Relaxed crystal structures

Sc3NbN4 (P-3m1), relaxed in r2SCAN:
{"group": "P-3m1", "cell": {"a": 3.129, "c": 10.523}, "sites": [["Sc", "1a", 0, 0, 0], ["Sc", "2d", "1/3", "2/3", 0.2504], ["Nb", "1b", 0, 0, 0.5], ["N", "2d", "1/3", "2/3", 0.6176], ["N", "2d", "1/3", "2/3", 0.8765]]}

Sc3NbN4 (I4/mmm), relaxed in r2SCAN:
{"group": "I4/mmm", "cell": {"a": 4.446, "c": 8.932}, "sites": [["Nb", "2a", 0, 0, 0], ["Sc", "2b", 0, 0, 0.5], ["Sc", "4d", 0, 0.5, 0.25], ["N", "4c", 0, 0.5, 0], ["N", "4e", 0, 0, 0.248]]}

Sc3NbN4 (P3m1), relaxed in r2SCAN:
{"group": "P3m1", "cell": {"a": 6.3, "c": 7.766}, "sites": [["Sc", "1a", 0, 0, 0], ["Nb", "3d", 0.4861, 0.5139, -0.0005], ["N", "1b", "1/3", "2/3", 0.1802], ["N", "3d", 0.8307, 0.1693, 0.1586], ["Sc", "1c", "2/3", "1/3", 0.3297], ["Sc", "3d", 0.1664, 0.8336, 0.3318], ["N", "1a", 0, 0, 0.4985], ["N", "3d", 0.5007, 0.4993, 0.4999], ["Sc", "1b", "1/3", "2/3", 0.6589], ["Sc", "3d", 0.832, 0.168, 0.6677], ["N", "1c", "2/3", "1/3", 0.8391], ["N", "3d", 0.1666, 0.8334, 0.8324]]}

Sc3NbN4 (P2/c), relaxed in r2SCAN:
{"group": "P2/c", "cell": {"a": 5.481, "b": 6.299, "c": 5.442, "beta": 109.59}, "sites": [["Nb", "2e", 0, 0.1188, 0.25], ["Sc", "2e", 0, 0.623, 0.25], ["Sc", "2f", 0.5, 0.3735, 0.25], ["Sc", "2f", 0.5, 0.8747, 0.25], ["N", "4g", 0.2474, 0.1242, -0.002], ["N", "4g", 0.2452, 0.6294, -0.003]]}

Sc3NbN4 (P63/mmc), relaxed in r2SCAN:
{"group": "P6_3/mmc", "cell": {"a": 3.108, "c": 21.514}, "sites": [["Sc", "2a", 0, 0, 0], ["Sc", "4f", "1/3", "2/3", 0.6209], ["Nb", "2d", "1/3", "2/3", 0.75], ["N", "4f", "1/3", "2/3", 0.0613], ["N", "4e", 0, 0, 0.1868]]}

Sc3NbN4 (P-3m1), relaxed in r2SCAN:
{"group": "P-3m1", "cell": {"a": 3.12, "c": 104.871}, "sites": [["N", "1a", 0, 0, 0], ["Sc", "2d", "1/3", "2/3", 0.0125], ["N", "2d", "2/3", "1/3", 0.025], ["Sc", "2c", 0, 0, 0.0374], ["N", "2d", "1/3", "2/3", 0.0499], ["Sc", "2d", "2/3", "1/3", 0.0624], ["N", "2c", 0, 0, 0.0749], ["Sc", "2d", "1/3", "2/3", 0.0873], ["N", "2d", "2/3", "1/3", 0.0999], ["Sc", "2c", 0, 0, 0.1122], ["N", "2d", "1/3", "2/3", 0.1248], ["Sc", "2d", "2/3", "1/3", 0.1372], ["N", "2c", 0, 0, 0.1498], ["Sc", "2d", "1/3", "2/3", 0.1621], ["N", "2d", "2/3", "1/3", 0.1748], ["Sc", "2c", 0, 0, 0.187], ["N", "2d", "1/3", "2/3", 0.1998], ["Sc", "2d", "2/3", "1/3", 0.212], ["N", "2c", 0, 0, 0.2247], ["Sc", "2d", "1/3", "2/3", 0.2369], ["N", "2d", "2/3", "1/3", 0.2495], ["Nb", "2c", 0, 0, 0.262], ["N", "2d", "2/3", "1/3", 0.2748], ["Sc", "2d", "1/3", "2/3", 0.287], ["N", "2c", 0, 0, 0.2995], ["Nb", "2d", "2/3", "1/3", 0.3122], ["N", "2c", 0, 0, 0.3249], ["Sc", "2d", "1/3", "2/3", 0.3372], ["N", "2d", "2/3", "1/3", 0.3496], ["Nb", "2c", 0, 0, 0.3623], ["N", "2d", "2/3", "1/3", 0.375], ["Sc", "2d", "1/3", "2/3", 0.3873], ["N", "2c", 0, 0, 0.3997], ["Nb", "2d", "2/3", "1/3", 0.4124], ["N", "2c", 0, 0, 0.4251], ["Sc", "2d", "1/3", "2/3", 0.4375], ["N", "2d", "2/3", "1/3", 0.4498], ["Nb", "2c", 0, 0, 0.4626], ["N", "2d", "2/3", "1/3", 0.4752], ["Sc", "2d", "1/3", "2/3", 0.4875], ["N", "1b", 0, 0, 0.5]]}

Sc3NbN4 (R-3m), relaxed in r2SCAN:
{"group": "R-3m", "cell": {"a": 3.121, "c": 62.811}, "sites": [["N", "3a", 0, 0, 0], ["Sc", "6c", 0, 0, 0.3541], ["N", "6c", 0, 0, 0.2919], ["Nb", "6c", 0, 0, 0.0625], ["N", "6c", 0, 0, 0.2498], ["Sc", "6c", 0, 0, 0.4377], ["N", "6c", 0, 0, 0.1249], ["Sc", "6c", 0, 0, 0.1874], ["N", "3b", 0, 0, 0.5]]}

Sc3ZrN4 (P2/c), relaxed in r2SCAN:
{"group": "P2/c", "cell": {"a": 5.531, "b": 6.391, "c": 5.534, "beta": 109.46}, "sites": [["Zr", "2e", 0, 0.1277, 0.25], ["Sc", "2e", 0, 0.6232, 0.25], ["Sc", "2f", 0.5, 0.3774, 0.25], ["Sc", "2f", 0.5, 0.8731, 0.25], ["N", "4g", 0.2484, 0.1244, 0.0002], ["N", "4g", 0.2491, 0.6261, -0.0012]]}

Sc3ZrN4 (P63/mmc), relaxed in r2SCAN:
{"group": "P6_3/mmc", "cell": {"a": 3.177, "c": 21.115}, "sites": [["Sc", "2a", 0, 0, 0], ["Sc", "4f", "1/3", "2/3", 0.6227], ["Zr", "2c", "1/3", "2/3", 0.25], ["N", "4f", "1/3", "2/3", 0.0615], ["N", "4e", 0, 0, 0.1842]]}

Sc3NbN4 (P-3m1), relaxed in r2SCAN:
{"group": "P-3m1", "cell": {"a": 6.247, "c": 23.512}, "sites": [["Nb", "1a", 0, 0, 0], ["Sc", "3e", 0.5, 0, 0], ["N", "6i", 0.1633, 0.8367, 0.0543], ["N", "2d", "2/3", "1/3", 0.0555], ["Sc", "6i", 0.833, 0.167, 0.1107], ["Sc", "2d", "1/3", "2/3", 0.1101], ["N", "2c", 0, 0, 0.1664], ["N", "6i", 0.4997, 0.5003, 0.1663], ["Sc", "6i", 0.1668, 0.8332, 0.2213], ["Sc", "2d", "2/3", "1/3", 0.2214], ["N", "6i", 0.8333, 0.1667, 0.277], ["N", "2d", "1/3", "2/3", 0.2769], ["Nb", "2c", 0, 0, 0.3331], ["Nb", "6i", 0.5, 0.5, 0.3331], ["N", "6i", 0.8334, 0.1666, 0.3894], ["N", "2d", "1/3", "2/3", 0.3894], ["Sc", "6i", 0.1667, 0.8333, 0.4444], ["Sc", "2d", "2/3", "1/3", 0.4444], ["N", "1b", 0, 0, 0.5], ["N", "3f", 0.5, 0, 0.5]]}
